Relaxed structures from a DFT study of atomic Cl adsorbed on fluorinated β-Ga2O3(010), with 2.9 terminal F and 8.7 bridging F per nm²

They can include metastable forms and reference structures, such as a clean host or a free molecule. Learned potentials proposed many of the starting structures, and made any amorphous part.

A slab (ClF32Ga48O56, net moment 1 μB), relaxed in r2SCAN+rVV10 with the first 48 atoms held:
137
Lattice="11.595 0 0 -2.9132 11.8541 0 0 0 27" pbc="T T F"
F 0.421 1.846 5.002
F 6.207 1.847 5.006
F 2.45 10.017 5.001
F 8.243 10.016 5
F 1.438 5.93 5.186
F 7.235 5.929 5.186
F 4.337 5.929 5.371
F 10.134 5.93 5.371
Ga 0.072 5.023 6.224
Ga 5.868 5.022 6.224
Ga 2.802 6.839 6.224
Ga 8.6 6.838 6.224
F 1.545 0.019 6.572
F 7.342 0.02 6.572
Ga 1.179 1.976 6.566
Ga 6.975 1.976 6.567
O 1.456 3.825 6.609
F 4.438 3.794 6.647
O 7.253 3.825 6.608
F 10.237 3.793 6.646
O 1.418 8.035 6.608
O 7.216 8.034 6.609
F -1.565 8.067 6.646
F 4.232 8.066 6.645
Ga 1.692 9.885 6.566
Ga 7.489 9.884 6.566
F 1.327 11.842 6.574
F 7.125 11.844 6.573
O 0.003 5.939 7.832
O 2.871 5.923 7.832
O 5.801 5.938 7.832
O 8.669 5.922 7.832
O 2.711 2.022 7.922
O 8.508 2.022 7.923
Ga 2.882 4.02 7.894
Ga 8.68 4.019 7.893
Ga -0.009 7.841 7.893
Ga 5.79 7.84 7.894
O 0.161 9.838 7.921
O 5.959 9.839 7.92
Ga 4.268 1.071 8.055
Ga 10.066 1.071 8.054
O 0.104 1.823 8.086
O 5.9 1.823 8.087
O 2.77 10.037 8.085
O 8.567 10.038 8.085
Ga -1.396 10.79 8.053
Ga 4.402 10.79 8.053
Ga -0.034 4.846 9.32
Ga 5.749 4.847 9.321
Ga 2.91 7.016 9.316
Ga 8.701 7.013 9.322
O 4.152 3.954 9.373
O 9.95 3.975 9.378
O -1.284 7.892 9.382
O 4.515 7.892 9.372
O 1.527 3.83 9.472
O 7.333 3.861 9.465
O 1.33 8.016 9.467
O 7.135 8.017 9.464
Ga 1.527 10.005 9.548
O 4.263 0.055 9.583
O 10.056 0.066 9.587
Ga 1.342 1.831 9.572
Ga 7.14 1.866 9.558
Ga 7.34 10.011 9.565
O -1.389 11.77 9.624
O 4.405 11.81 9.579
O 2.804 5.963 10.832
Ga 2.97 4.047 10.892
Ga 8.761 4.096 10.887
O 0.055 5.861 10.872
O 5.861 5.874 10.854
O 8.62 6.019 10.88
Ga -0.11 7.777 10.885
Ga 5.697 7.789 10.888
O 2.783 2.06 10.993
O 8.573 2.099 10.98
O 0.079 9.774 11.029
O 5.881 9.781 10.97
O 2.725 9.896 11.041
Ga 4.364 1.084 11.12
Ga 10.141 1.091 11.129
O 0.186 1.907 11.099
O 5.956 1.982 11.067
O 8.499 9.903 11.083
Ga 4.324 10.793 11.119
Ga -1.5 10.794 11.223
O 4.207 4.141 12.369
O 9.989 4.107 12.358
Ga 0.044 4.798 12.375
Ga 5.841 4.887 12.4
Ga 2.85 6.941 12.372
Ga 8.617 7.043 12.41
O -1.307 7.73 12.442
O 4.449 7.734 12.355
O 1.612 3.892 12.514
O 7.395 3.935 12.526
O 1.304 7.922 12.454
O 7.036 7.949 12.512
Ga 1.493 9.957 12.509
O 7.227 0.021 12.608
O 10.063 0.021 12.616
Ga 1.426 1.852 12.616
Ga 7.218 1.925 12.554
Ga 7.202 9.973 12.562
O 1.414 11.844 12.6
O -1.47 11.789 12.796
F 8.683 9.71 13.744
O 2.865 2.109 13.844
F 5.663 2.143 13.794
F -0.148 2.195 13.752
Ga -0.059 7.798 13.819
O 0.003 9.728 13.799
F 2.963 9.706 13.773
O 5.759 9.759 13.823
O 8.613 2.142 13.857
Ga 3.131 3.946 13.883
Ga 8.909 3.982 13.878
F 0.006 5.866 13.899
F 2.718 5.907 13.874
F 5.884 5.957 13.888
F 8.586 5.957 13.891
Ga 5.512 7.916 13.883
Ga 4.251 0.899 14.221
Ga 9.977 0.947 14.23
Ga 4.387 10.958 14.224
Ga -1.512 10.905 14.516
F 11.362 0.141 15.131
F 2.886 11.842 15.061
F 8.588 0.025 15.262
F 0.116 11.85 15.271
F 3.889 4.122 15.441
F 9.673 4.139 15.439
F 4.715 7.77 15.427
Cl 0.686 8.181 15.806
F -1.657 10.031 16.02

A slab (ClF32Ga48O56, net moment 1 μB), relaxed in r2SCAN+rVV10 with the first 48 atoms held:
137
Lattice="11.595 0 0 -2.9132 11.8541 0 0 0 27" pbc="T T F"
F 0.421 1.846 5.002
F 6.207 1.847 5.006
F 2.45 10.017 5.001
F 8.243 10.016 5
F 1.438 5.93 5.186
F 7.235 5.929 5.186
F 4.337 5.929 5.371
F 10.134 5.93 5.371
Ga 0.072 5.023 6.224
Ga 5.868 5.022 6.224
Ga 2.802 6.839 6.224
Ga 8.6 6.838 6.224
F 1.545 0.019 6.572
F 7.342 0.02 6.572
Ga 1.179 1.976 6.566
Ga 6.975 1.976 6.567
O 1.456 3.825 6.609
F 4.438 3.794 6.647
O 7.253 3.825 6.608
F 10.237 3.793 6.646
O 1.418 8.035 6.608
O 7.216 8.034 6.609
F -1.565 8.067 6.646
F 4.232 8.066 6.645
Ga 1.692 9.885 6.566
Ga 7.489 9.884 6.566
F 1.327 11.842 6.574
F 7.125 11.844 6.573
O 0.003 5.939 7.832
O 2.871 5.923 7.832
O 5.801 5.938 7.832
O 8.669 5.922 7.832
O 2.711 2.022 7.922
O 8.508 2.022 7.923
Ga 2.882 4.02 7.894
Ga 8.68 4.019 7.893
Ga -0.009 7.841 7.893
Ga 5.79 7.84 7.894
O 0.161 9.838 7.921
O 5.959 9.839 7.92
Ga 4.268 1.071 8.055
Ga 10.066 1.071 8.054
O 0.104 1.823 8.086
O 5.9 1.823 8.087
O 2.77 10.037 8.085
O 8.567 10.038 8.085
Ga -1.396 10.79 8.053
Ga 4.402 10.79 8.053
Ga -0.034 4.849 9.319
Ga 5.767 4.847 9.318
Ga 2.906 7.012 9.322
Ga 8.71 7.012 9.322
O 4.16 3.971 9.37
O 9.957 3.97 9.372
O -1.283 7.897 9.374
O 4.512 7.891 9.375
O 1.54 3.848 9.468
O 7.336 3.845 9.469
O 1.339 8.022 9.473
O 7.132 8.008 9.468
O 4.264 0.074 9.608
O 10.065 0.057 9.586
Ga 1.346 1.855 9.559
Ga 7.135 1.853 9.562
Ga 1.532 10.016 9.569
Ga 7.329 9.999 9.56
O -1.393 11.799 9.586
O 4.412 11.796 9.586
Ga 2.988 4.075 10.878
Ga 8.783 4.073 10.888
O 0.067 5.883 10.852
O 5.863 5.866 10.862
O 2.812 5.99 10.866
O 8.607 5.987 10.86
Ga -0.106 7.798 10.893
Ga 5.686 7.778 10.89
O 2.794 2.085 10.992
O 8.592 2.082 10.977
O 0.087 9.786 10.993
O 5.881 9.767 10.984
Ga 10.161 1.078 11.127
O 0.17 1.964 11.072
O 5.971 1.952 11.079
O 2.691 9.928 11.096
O 8.502 9.886 11.076
Ga -1.492 10.774 11.125
Ga 4.313 10.777 11.129
Ga 4.364 1.071 11.183
O 4.226 4.115 12.366
O 10.026 4.116 12.362
Ga 0.051 4.882 12.385
Ga 5.868 4.851 12.391
Ga 2.813 7.006 12.398
Ga 8.615 6.99 12.398
O -1.346 7.735 12.369
O 4.453 7.734 12.372
O 1.605 3.927 12.505
O 7.427 3.911 12.519
O 7.057 7.939 12.533
O 1.261 7.952 12.534
O 1.454 0.009 12.612
O 7.285 0 12.619
Ga 1.439 1.908 12.551
Ga 7.254 1.901 12.554
Ga 7.226 9.941 12.557
Ga 1.433 9.983 12.595
O 7.22 11.843 12.615
O 4.328 0.038 12.723
F -0.109 2.146 13.798
O 8.681 2.104 13.837
F 5.724 2.152 13.762
Ga 3.098 3.965 13.831
O -0.004 9.744 13.843
F 2.995 9.694 13.793
F 8.78 9.71 13.806
O 2.834 2.138 13.854
Ga 8.951 3.95 13.879
F 0.106 5.939 13.882
F 2.796 5.904 13.89
F 5.885 5.92 13.882
F 8.583 5.91 13.881
Ga -0.267 7.901 13.884
Ga 5.537 7.891 13.884
O 5.81 9.737 13.851
Ga 10.065 0.906 14.224
Ga -1.393 10.943 14.217
Ga 4.435 10.938 14.23
Ga 4.26 0.987 14.366
F 11.58 0.003 15.072
F 2.99 11.806 15.103
F -0.097 11.834 15.272
F 5.823 11.848 15.266
F 3.862 4.146 15.464
F 9.695 4.09 15.452
F 4.792 7.732 15.454
F -1.01 7.751 15.455
Cl 4.486 2.152 16.455
